Relaxed structures from a DFT study of an O vacancy near the interface of amorphous HfO2 on amorphous InGaZn4O7

They can include metastable forms and reference structures, such as a clean host or a free molecule. Learned potentials proposed many of the starting structures, and made any amorphous part.

A reaction's end (Ga11H2Hf40In11O156Zn44, charge +2), relaxed in r2SCAN:
264
Lattice="11 0 0 0 11 0 0 0 26.5684" pbc="T T T"
O 4.35 8.671 0.268
O 0.089 7.209 0.577
O 2.978 6.577 0.67
In 1.494 2.508 0.83
O 6.818 8.956 0.794
Zn 2.385 8.44 0.897
O 9.7 9.505 0.853
Zn 0.074 10.865 0.99
Zn 7.374 7.087 1.096
Zn 5.947 1.778 1.398
O 1.378 4.485 1.42
O 6.129 5.591 1.352
O 5.168 10.966 1.525
O 1.733 10.027 1.568
In 7.965 10.496 1.582
O 10.856 1.619 2
Zn 4.42 6.277 1.981
Zn 3.311 10.995 2.129
Zn 10.178 7.953 2.172
Zn 5.485 9.082 2.297
O 7.806 1.407 2.362
O 2.635 1.816 2.46
O 5.44 3.209 2.585
O 8.88 4.121 2.685
Zn 6.905 4.406 2.694
Ga 9.296 2.36 2.777
O 8.452 7.248 2.774
H 4.89 7.702 2.927
Zn 1.45 5.182 3.147
O 7.011 9.872 3.522
O 3.448 5.543 3.576
Zn 1.004 1.808 3.691
In 3.743 3.203 3.66
O 0.112 6.465 3.695
O 10.277 9.152 3.915
O 4.009 10.401 3.942
In 9.035 5.698 4.121
Zn 5.767 0.165 4.322
O 1.748 3.542 4.369
O 10.001 1.862 4.509
Zn 8.224 8.697 4.451
O 7.072 4.868 4.643
O 2.232 8.235 4.557
H 5.412 7.691 4.678
Zn 10.157 10.927 4.713
Ga 0.401 7.939 4.769
O 4.988 2.017 4.995
Ga 3.31 6.745 4.968
O 1.305 0.238 5.067
Ga 2.764 9.952 5.148
Zn 6.342 3.309 5.421
O 5.034 7.396 5.529
O 8.251 7.19 5.683
Zn 0.976 4.585 5.858
O 10.013 4.925 5.875
Zn 9.543 3.018 6.104
O 8.881 10.352 6.065
Zn 6.631 6.037 6.213
O 2.363 5.942 6.347
O 5.989 10.814 6.338
Ga 1.19 1.291 6.622
O 0.126 7.907 6.587
Zn 4.669 1.285 6.744
O 7.743 2.384 6.705
Ga 7.67 0.459 6.906
O 0.473 2.948 6.903
O 5.352 4.526 6.87
Zn 5.289 9.052 6.939
O 3.313 9.443 6.872
In 9.474 6.567 7.337
O 2.855 1.074 7.382
Zn 10.178 9.556 7.374
Zn 3.717 5.163 7.643
O 0.058 0.296 7.679
Zn 1.854 7.562 7.745
O 7.653 5.49 7.987
In 6.596 3.614 8.411
O 6.24 8.231 8.368
O 5.218 2.003 8.483
Ga 2.679 10.429 8.473
O 7.654 0.22 8.715
Zn 0.627 3.867 8.698
O 10.776 5.613 8.702
O 9.373 8.379 8.737
O 3.428 6.846 8.782
O 2.584 4.107 8.948
O 1.418 9.12 8.855
Zn 3.309 2.319 9.219
Ga 0.233 0.927 9.418
Zn 5.744 0.528 9.621
In 6.75 6.447 9.632
O 4.199 10.212 9.602
Zn 4.546 8.264 9.7
O 2.038 0.776 9.807
O 10.655 2.599 9.788
In 7.694 9.334 9.826
O 5.329 4.906 10.014
In 10.911 8.976 10.343
Zn 8.291 1.349 10.413
O 7.376 3.121 10.392
Ga 10.329 5.927 10.449
O 10.058 10.92 10.356
In 3.271 5.532 10.483
O 8.479 6.107 10.852
O 6.234 8.044 10.902
O 4.074 2.115 11.04
O 0.575 7.135 11.03
O 6.927 0.016 11.092
Zn 5.581 3.363 11.364
In 3.33 0.011 11.538
O 8.992 8.881 11.506
Zn 8.467 4.261 11.62
O 3.759 7.325 11.578
O 10.491 4.564 11.698
Zn 10.777 2.628 11.755
O 1.548 9.883 11.928
Zn 2.049 8.035 12.135
O 2.403 4.699 12.186
O 9.094 1.624 12.296
Zn 9.428 10.658 12.259
Zn 2.763 2.692 12.421
Zn 8.311 7.389 12.528
Ga 5.195 8.016 12.598
O 4.759 9.814 12.592
O 1.031 1.869 12.965
Zn 6.425 10.824 12.952
Zn 0.579 5.48 13.085
O 5.155 4.01 13.177
O 6.554 7.012 13.392
O 3.719 0.977 13.453
O 8.209 4.123 13.537
O 1.454 7.151 13.729
Zn 1.054 10.888 13.702
O 6.57 1.634 13.81
Zn 3.508 4.987 13.812
Ga 8.3 2.299 13.879
O 9.583 6.675 13.858
O 10.22 9.986 13.881
Zn 6.512 5.087 13.956
Zn 10.77 8.136 14.312
O 7.183 9.581 14.27
O 2.941 3.171 14.444
O 10.941 4.299 14.631
O 4.522 8.153 14.614
Zn 4.087 10.28 14.578
Hf 4.822 2.221 14.701
O 2.214 9.736 14.878
Hf 1.101 2.689 14.998
O 9.36 1.551 15.186
Hf 9.293 5.284 15.344
Hf 2.588 7.726 15.41
Hf 8.758 10.322 15.375
O 3.074 5.76 15.505
Hf 6.523 7.843 15.515
O 0.989 0.844 15.59
O 7.274 5.899 15.597
O 4.769 0.672 16.014
O 5.077 3.772 16.044
O 0.65 7.933 16.131
O 8.478 8.345 16.115
O 8.207 3.767 16.21
O 7.551 0.471 16.532
O 10.265 9.999 16.626
O 1.798 3.312 16.821
Hf 1.331 10.282 16.871
O 5.391 6.581 17.006
O 5.86 9.109 16.972
O 9.829 6.032 17.134
Hf 8.743 2.08 17.214
Hf 3.365 4.613 17.174
O 2.919 8.767 17.177
Hf 6.599 4.716 17.363
Hf 10.114 8.039 17.467
Hf 5.859 0.065 17.657
O 1.948 0.708 18.083
O 10.24 3.518 18.074
Hf 4.481 7.92 18.192
O 10.157 1.033 18.297
O 7.243 2.855 18.315
O 2.987 6.232 18.347
Hf 0.901 2.309 18.521
O 4.895 4.267 18.512
O 0.354 9.389 18.644
O 7.681 5.792 18.727
O 8.763 8.664 18.927
O 7.493 0.274 19.006
O 4.745 9.877 18.96
O 5.099 1.495 19.212
O 2.323 3.811 19.215
Hf 9.551 5.111 19.184
O 0.294 6.856 19.346
Hf 9.361 10.609 19.561
O 5.646 7.43 19.846
Hf 4.19 3.234 20.102
Hf 1.854 5.689 20.09
Hf 7.197 1.982 20.295
Hf 7.662 7.715 20.32
O 8.634 3.631 20.382
Hf 1.062 8.768 20.385
O 0.613 2.01 20.527
O 2.386 10.316 20.543
Hf 4.345 10.973 20.54
O 2.756 7.581 20.621
O 10.935 4.681 20.757
O 8.966 1.113 20.857
O 8.973 6.406 20.934
O 5.903 3.412 21.116
O 10.868 10.343 21.058
O 3.317 1.672 21.169
O 3.583 5.018 21.201
O 8.342 9.517 21.303
O 6.155 0.515 21.437
Hf 9.985 2.736 21.576
Hf 4.683 7.385 21.674
Hf 1.572 0.717 21.814
O 4.696 9.451 21.881
O 10.927 7.995 22.105
O 6.699 7.992 22.198
O 1.411 5.976 22.336
Hf 10.236 5.885 22.439
O 7.86 2.535 22.699
O 5.707 5.889 22.697
Hf 6.535 10.058 22.741
Hf 9.844 9.891 22.843
O 10.838 1.151 22.962
O 1.741 3.321 22.974
Hf 6.545 4.072 22.971
O 1.662 9.732 22.988
O 10.288 3.941 23.213
Hf 2.988 4.719 23.154
O 8.269 5.498 23.419
O 3.554 7.357 23.367
Hf 1.519 7.737 23.489
O 4.63 3.478 23.629
O 8.245 10.888 23.59
O 2.378 1.036 23.746
O 8.783 8.311 23.852
Hf 7.116 7.061 24.11
O 5.699 0.55 24.242
Hf 0.525 2.524 24.468
O 10.98 6.73 24.528
O 5.866 8.797 24.552
Hf 7.76 1.539 24.663
O 10.797 9.658 24.716
Hf 4.046 1.908 24.851
Zn 9.117 4.186 24.916
O 2.543 5.746 24.887
Hf 1.813 10.5 24.938
O 7.163 3.601 24.986
O 9.532 2.125 25.127
O 5.618 6.115 25.31
O 2.167 8.483 25.333
Hf 4.021 7.263 25.435
O 2.39 2.947 25.57
O 10.975 4.151 25.736
Hf 9.847 8.106 25.658
O 3.619 0.048 25.78
O 8.247 6.911 25.923
O 0.794 0.923 26.014
Hf 5.535 10.215 26.052
Zn 5.882 4.402 26.307
O 7.231 0.454 26.352
O 5.09 2.605 26.389
Hf 1.126 5.658 26.36

A reaction's end (Ga11H2Hf40In11O156Zn44, charge +2), relaxed in r2SCAN:
264
Lattice="11 0 0 0 11 0 0 0 26.5684" pbc="T T T"
O 4.351 8.71 0.445
O 0.144 7.25 0.605
O 3.042 6.523 0.69
In 1.417 2.551 0.847
O 6.775 9.016 0.874
O 9.669 9.523 0.867
Zn 2.384 8.377 0.978
Zn 0.051 10.871 0.967
Zn 7.354 7.153 1.111
O 6.166 5.612 1.308
O 5.152 0.136 1.496
Zn 5.84 1.953 1.464
O 1.433 4.523 1.454
O 1.721 10.028 1.499
In 7.954 10.574 1.592
Zn 4.286 5.525 1.854
Zn 3.269 0.044 2.029
O 10.765 1.631 1.975
Zn 10.166 7.963 2.193
O 7.674 1.528 2.33
Zn 5.409 9.276 2.325
O 5.111 3.533 2.445
O 2.562 1.811 2.482
O 8.831 4.149 2.677
Zn 6.852 4.427 2.704
Ga 9.225 2.389 2.778
O 8.43 7.272 2.778
H 5.515 7.418 2.954
Zn 1.412 5.211 3.2
O 7.046 9.947 3.514
O 3.389 5.539 3.632
Zn 0.915 1.79 3.679
O 0.055 6.469 3.701
H 5.416 7.617 3.692
In 3.624 3.168 3.782
O 4.07 10.23 3.793
O 10.287 9.151 3.918
In 8.984 5.71 4.135
Zn 5.765 0.158 4.342
O 1.639 3.524 4.393
O 9.933 1.835 4.488
Zn 8.185 8.696 4.451
O 7.015 4.839 4.625
O 2.224 8.205 4.559
Zn 10.132 10.907 4.713
Ga 0.396 7.925 4.785
O 4.984 1.98 4.934
O 1.349 0.25 5.025
Ga 3.369 6.75 5.051
Ga 2.788 9.924 5.064
Zn 6.324 3.296 5.48
O 8.214 7.18 5.659
O 4.989 7.338 5.656
Zn 0.913 4.594 5.893
O 9.953 4.903 5.876
Zn 9.51 2.995 6.111
Zn 6.477 6.097 6.12
O 8.869 10.328 6.067
O 5.98 10.789 6.321
O 2.295 5.922 6.367
Ga 1.197 1.29 6.595
O 0.079 7.872 6.59
Zn 4.666 1.234 6.741
O 7.718 2.357 6.692
Zn 5.279 8.922 6.822
O 3.342 9.574 6.807
Ga 7.652 0.433 6.903
O 0.422 2.923 6.903
O 5.29 4.438 6.858
In 9.403 6.549 7.326
O 2.849 1.155 7.385
Zn 10.172 9.531 7.37
O 0.08 0.265 7.647
Zn 3.69 5.162 7.627
Zn 1.75 7.449 7.797
O 7.581 5.491 7.946
In 6.553 3.619 8.421
O 6.234 8.268 8.381
Ga 2.67 10.421 8.43
O 5.221 1.973 8.475
O 7.66 0.214 8.711
Zn 0.614 3.862 8.693
O 10.778 5.629 8.677
O 9.361 8.361 8.736
O 3.405 6.831 8.788
O 1.423 9.087 8.825
O 2.563 4.103 8.956
Zn 3.297 2.309 9.192
Ga 0.224 0.919 9.384
Zn 5.738 0.49 9.597
In 6.731 6.455 9.607
O 4.176 10.205 9.592
Zn 4.54 8.265 9.658
O 2.023 0.748 9.782
O 10.641 2.587 9.773
In 7.689 9.324 9.817
O 5.322 4.898 10.008
In 10.917 8.973 10.328
O 10.059 10.908 10.334
Zn 8.276 1.346 10.399
O 7.364 3.118 10.392
Ga 10.322 5.93 10.43
In 3.267 5.52 10.484
O 8.471 6.104 10.826
O 6.224 8.034 10.904
O 4.048 2.118 11.026
O 0.573 7.13 11.021
O 6.919 0.008 11.082
Zn 5.568 3.35 11.359
In 3.325 0.007 11.516
O 8.993 8.877 11.5
Zn 8.461 4.263 11.605
O 3.752 7.305 11.588
Zn 10.777 2.622 11.738
O 10.487 4.562 11.678
O 1.545 9.878 11.928
Zn 2.05 8.031 12.131
O 2.394 4.695 12.193
Zn 9.434 10.653 12.24
O 9.093 1.617 12.278
Zn 2.755 2.688 12.417
Zn 8.305 7.383 12.511
Ga 5.193 8.01 12.579
O 4.748 9.807 12.59
Zn 6.419 10.817 12.939
O 1.022 1.873 12.968
Zn 0.58 5.477 13.068
O 5.155 4.007 13.175
O 3.722 0.98 13.441
O 6.551 7.013 13.392
O 8.214 4.124 13.528
O 1.453 7.151 13.732
Zn 1.058 10.891 13.697
O 6.574 1.63 13.8
Zn 3.508 4.987 13.809
O 9.582 6.678 13.847
Ga 8.303 2.298 13.858
Zn 6.518 5.086 13.946
O 10.222 9.991 13.873
Zn 10.773 8.14 14.296
O 7.175 9.585 14.27
O 2.944 3.171 14.447
O 10.948 4.306 14.631
O 4.523 8.154 14.624
Zn 4.092 10.28 14.566
Hf 4.826 2.218 14.691
O 2.22 9.744 14.884
Hf 1.105 2.694 14.999
O 9.362 1.554 15.169
Hf 9.303 5.294 15.34
Hf 2.592 7.73 15.408
Hf 8.758 10.328 15.358
O 3.082 5.762 15.508
Hf 6.52 7.842 15.508
O 0.99 0.85 15.594
O 7.279 5.899 15.592
O 4.781 0.67 16.007
O 5.085 3.767 16.041
O 0.652 7.961 16.129
O 8.484 8.348 16.099
O 8.227 3.775 16.211
O 7.563 0.476 16.53
O 10.256 10.018 16.625
O 1.81 3.312 16.828
Hf 1.329 10.284 16.866
O 5.405 6.577 17.014
O 5.869 9.108 16.971
O 9.848 6.046 17.133
Hf 8.767 2.081 17.197
Hf 3.383 4.607 17.168
O 2.922 8.757 17.185
Hf 6.614 4.713 17.357
Hf 10.1 8.057 17.447
Hf 5.873 0.061 17.649
O 1.956 0.704 18.086
O 10.26 3.526 18.075
Hf 4.491 7.918 18.198
O 10.172 1.046 18.301
O 7.261 2.836 18.303
O 3.01 6.223 18.351
Hf 0.918 2.31 18.528
O 4.912 4.258 18.513
O 7.699 5.762 18.72
O 0.333 9.402 18.654
O 8.759 8.658 18.917
O 7.509 0.252 19.008
O 4.75 9.88 18.955
O 5.113 1.496 19.212
O 2.344 3.805 19.229
Hf 9.565 5.11 19.183
O 0.34 6.873 19.385
Hf 9.388 10.602 19.556
O 5.686 7.462 19.858
Hf 4.212 3.236 20.107
Hf 1.894 5.69 20.094
Hf 7.223 1.977 20.271
O 8.651 3.632 20.379
Hf 7.692 7.748 20.351
Hf 1.076 8.752 20.379
O 0.636 2.013 20.542
O 2.4 10.309 20.54
Hf 4.351 10.977 20.528
O 2.801 7.595 20.606
O 8.99 1.111 20.846
O 10.955 4.685 20.765
O 8.996 6.417 20.938
O 5.932 3.399 21.117
O 10.901 10.341 21.074
O 3.332 1.669 21.183
O 3.628 5.039 21.194
O 8.402 9.508 21.296
O 6.173 0.519 21.429
Hf 9.997 2.736 21.583
Hf 4.705 7.416 21.674
Hf 1.588 0.7 21.817
O 4.69 9.479 21.901
O 10.961 8.005 22.135
O 6.706 8.055 22.246
O 1.452 6.003 22.338
Hf 10.283 5.894 22.427
O 7.915 2.544 22.695
O 5.768 5.903 22.658
Hf 9.857 9.891 22.847
Hf 6.5 10.12 22.78
Hf 6.599 4.085 22.947
O 10.866 1.172 22.962
O 1.835 3.395 23.046
O 1.719 9.74 23.026
O 10.344 3.95 23.219
Hf 3.081 4.799 23.169
O 8.318 5.527 23.433
O 3.596 7.336 23.379
Hf 1.561 7.744 23.521
O 4.693 3.508 23.641
O 8.259 10.903 23.57
O 2.362 1.068 23.772
O 8.806 8.332 23.875
Hf 7.141 7.077 24.105
O 5.713 0.544 24.239
Hf 0.591 2.534 24.459
O 0.017 6.739 24.567
O 5.793 8.774 24.643
Hf 7.811 1.552 24.665
O 10.831 9.662 24.734
Hf 4.047 1.953 24.853
Zn 9.185 4.19 24.911
O 2.581 5.791 24.908
O 7.238 3.62 24.961
Hf 1.837 10.508 24.974
O 9.578 2.132 25.124
O 5.631 6.121 25.276
O 2.239 8.493 25.364
Hf 4.082 7.328 25.494
O 2.435 2.95 25.634
Hf 9.867 8.124 25.68
O 3.645 0.08 25.785
O 0.029 4.14 25.778
O 8.241 6.971 25.945
O 0.81 0.942 26.027
Hf 5.55 10.26 26.088
Zn 5.984 4.435 26.239
O 7.292 0.41 26.304
O 5.17 2.642 26.344
Hf 1.164 5.683 26.366

A reaction's end (Ga11H2Hf40In11O156Zn44, charge +2), relaxed in r2SCAN:
264
Lattice="11 0 0 0 11 0 0 0 26.5684" pbc="T T T"
O 4.41 8.653 0.114
O 0.161 7.268 0.603
H 5.274 8.418 0.572
O 2.965 6.567 0.682
In 1.492 2.501 0.864
Zn 2.085 8.297 0.896
O 6.679 8.885 0.922
O 9.646 9.498 0.873
Zn 0.005 10.883 0.976
Zn 7.393 7.06 1.15
O 1.76 10.057 1.336
O 6.108 5.588 1.372
Zn 5.888 1.817 1.45
O 1.334 4.484 1.451
O 5.211 10.972 1.469
In 7.883 10.475 1.59
O 10.844 1.611 2.006
Zn 3.329 10.986 2.018
Zn 4.402 6.251 2.057
Zn 10.161 7.966 2.219
O 7.783 1.424 2.305
O 2.646 1.79 2.469
O 5.42 3.231 2.644
O 8.876 4.122 2.692
Zn 6.9 4.415 2.732
Zn 5.468 9.188 2.661
Ga 9.275 2.357 2.778
O 8.454 7.249 2.795
H 4.715 7.762 2.811
Zn 1.476 5.202 3.187
O 3.447 5.539 3.642
O 7.06 9.953 3.596
Zn 0.995 1.806 3.702
In 3.725 3.203 3.716
O 0.119 6.485 3.678
O 10.328 9.159 3.924
O 4.073 10.386 3.867
In 9.041 5.704 4.145
Zn 5.799 0.271 4.382
O 1.734 3.534 4.383
O 9.988 1.847 4.503
O 2.278 8.235 4.565
Zn 8.234 8.741 4.556
O 7.09 4.856 4.663
Zn 10.184 10.921 4.729
Ga 0.451 7.929 4.782
O 4.978 2.011 5.036
Ga 3.45 6.789 5.047
O 1.361 0.259 5.058
Ga 2.819 9.956 5.111
Zn 6.339 3.319 5.467
O 8.282 7.186 5.684
O 5.043 7.339 5.724
Zn 1 4.602 5.893
O 10.034 4.922 5.876
Zn 9.554 3.021 6.106
Zn 6.534 6.111 6.131
O 8.909 10.324 6.079
O 2.366 5.962 6.384
O 6.032 10.811 6.35
Ga 1.216 1.301 6.624
O 0.131 7.879 6.586
O 7.767 2.371 6.705
Zn 4.687 1.243 6.792
Zn 5.366 8.96 6.765
O 3.373 9.55 6.841
Ga 7.708 0.453 6.925
O 0.474 2.946 6.906
O 5.34 4.461 6.88
In 9.459 6.549 7.343
O 2.862 1.136 7.425
Zn 10.234 9.528 7.389
Zn 3.737 5.17 7.645
O 0.087 0.286 7.671
Zn 1.829 7.493 7.767
O 7.632 5.491 7.967
O 6.346 8.295 8.344
In 6.603 3.608 8.411
Ga 2.685 10.428 8.447
O 5.249 1.981 8.507
O 7.711 0.231 8.735
Zn 0.642 3.855 8.71
O 10.779 5.601 8.71
O 9.418 8.358 8.751
O 1.436 9.094 8.821
O 2.599 4.105 8.943
O 3.443 6.862 8.879
Zn 3.318 2.31 9.22
Ga 0.238 0.907 9.419
Zn 4.635 8.319 9.46
Zn 5.755 0.512 9.639
In 6.747 6.425 9.617
O 4.201 10.217 9.585
O 2.036 0.737 9.825
O 10.67 2.58 9.793
In 7.72 9.315 9.798
O 5.331 4.873 10.002
Zn 8.286 1.34 10.414
O 7.381 3.11 10.398
In 10.96 8.952 10.361
O 10.094 10.878 10.372
In 3.286 5.486 10.511
Ga 10.319 5.911 10.454
O 8.463 6.109 10.856
O 6.061 7.972 10.854
O 4.085 2.073 11.039
O 0.586 7.099 11.05
O 6.93 10.965 11.094
Zn 5.586 3.335 11.359
O 8.959 8.853 11.499
In 3.321 10.97 11.526
Zn 8.44 4.257 11.631
O 10.44 4.543 11.705
Zn 10.786 2.615 11.759
O 1.574 9.78 11.918
O 2.283 4.576 12.114
O 3.722 6.885 12.111
Zn 2.08 7.949 12.191
Zn 9.393 10.63 12.246
O 9.091 1.605 12.286
Zn 2.764 2.65 12.412
Zn 8.313 7.371 12.543
Ga 5.178 7.948 12.578
O 4.714 9.735 12.568
Zn 6.373 10.785 12.942
O 1.028 1.817 12.969
Zn 0.557 5.447 13.081
O 5.149 4.012 13.152
O 6.56 7.029 13.416
O 3.727 0.938 13.456
O 8.188 4.112 13.556
Zn 3.495 5.114 13.63
Zn 1.036 10.869 13.692
O 6.549 1.618 13.775
O 1.385 7.121 13.785
Ga 8.28 2.28 13.858
O 9.565 6.661 13.872
O 10.203 9.98 13.874
Zn 6.487 5.086 13.97
Zn 10.743 8.133 14.331
O 7.161 9.597 14.285
O 2.965 3.203 14.412
O 10.932 4.271 14.639
Zn 4.078 10.266 14.599
Hf 4.818 2.235 14.679
O 4.521 8.22 14.722
O 2.181 9.734 14.876
Hf 1.139 2.696 14.979
O 9.317 1.537 15.185
Hf 9.285 5.266 15.343
O 3.116 5.768 15.433
Hf 2.576 7.725 15.419
Hf 8.741 10.341 15.369
Hf 6.511 7.854 15.523
O 0.979 0.867 15.609
O 7.267 5.903 15.607
O 4.762 0.696 16.025
O 5.121 3.78 16.034
O 8.471 8.355 16.112
O 8.2 3.772 16.235
O 0.644 7.959 16.164
O 7.529 0.478 16.543
O 10.243 10.017 16.627
O 1.833 3.32 16.81
Hf 1.31 10.287 16.863
O 5.385 6.579 17.018
O 5.877 9.112 17.015
Hf 3.393 4.632 17.098
O 9.814 6.037 17.131
Hf 8.727 2.077 17.224
O 2.902 8.785 17.19
Hf 6.599 4.733 17.367
Hf 10.089 8.051 17.458
Hf 5.844 0.077 17.661
O 1.949 0.697 18.093
O 10.253 3.526 18.075
Hf 4.47 7.942 18.182
O 10.155 1.046 18.3
O 7.25 2.89 18.342
O 2.961 6.228 18.298
Hf 0.916 2.31 18.505
O 4.886 4.282 18.494
O 0.324 9.406 18.653
O 7.685 5.855 18.76
O 8.743 8.684 18.924
O 7.499 0.312 19.008
O 4.739 9.886 18.984
O 5.091 1.504 19.218
O 2.316 3.802 19.224
Hf 9.572 5.117 19.174
O 0.284 6.859 19.333
Hf 9.36 10.624 19.562
O 5.609 7.399 19.837
Hf 1.861 5.702 20.036
Hf 4.184 3.236 20.072
Hf 7.649 7.645 20.244
Hf 7.203 2.006 20.312
O 8.644 3.654 20.392
Hf 1.061 8.787 20.372
O 0.627 2.005 20.52
O 2.752 7.584 20.604
O 2.396 10.319 20.589
Hf 4.357 10.981 20.565
O 10.95 4.686 20.744
O 8.976 1.134 20.861
O 8.994 6.409 20.928
O 5.887 3.439 21.114
O 10.877 10.361 21.059
O 3.333 1.683 21.194
O 3.565 5.027 21.188
O 8.351 9.526 21.309
O 6.168 0.523 21.438
Hf 10.013 2.753 21.555
Hf 4.68 7.386 21.666
Hf 1.586 0.742 21.839
O 4.733 9.434 21.889
O 6.732 7.942 22.137
O 10.929 8.02 22.1
O 1.386 5.992 22.349
Hf 10.231 5.892 22.43
Hf 6.655 9.996 22.638
O 7.833 2.556 22.691
O 5.685 5.912 22.733
O 1.701 3.279 22.941
Hf 9.888 9.923 22.851
O 10.83 1.151 22.968
Hf 6.512 4.093 22.968
O 1.637 9.764 23.035
Hf 2.924 4.701 23.104
O 10.275 3.955 23.202
O 8.262 5.522 23.427
O 3.52 7.319 23.372
Hf 1.491 7.768 23.487
O 4.59 3.522 23.637
O 8.265 10.914 23.558
O 2.368 1.044 23.794
O 8.816 8.325 23.849
Hf 7.126 7.099 24.113
O 5.684 0.699 24.283
Hf 0.486 2.52 24.483
O 6.061 8.943 24.481
Hf 7.746 1.555 24.618
O 10.985 6.754 24.556
O 10.804 9.678 24.757
Hf 4.023 1.972 24.871
Zn 9.077 4.202 24.891
O 2.501 5.658 24.903
O 7.126 3.619 24.982
Hf 1.823 10.513 25.007
O 9.511 2.148 25.115
O 5.627 6.184 25.334
O 2.197 8.473 25.334
Hf 3.912 7.12 25.407
O 2.333 2.985 25.592
O 10.903 4.17 25.738
Hf 9.839 8.129 25.666
O 3.638 0.09 25.802
O 8.237 6.952 25.945
Hf 5.571 10.337 25.948
O 0.761 0.95 26.018
O 7.305 0.382 26.291
Zn 5.896 4.427 26.329
O 5.048 2.655 26.436
Hf 1.081 5.609 26.372
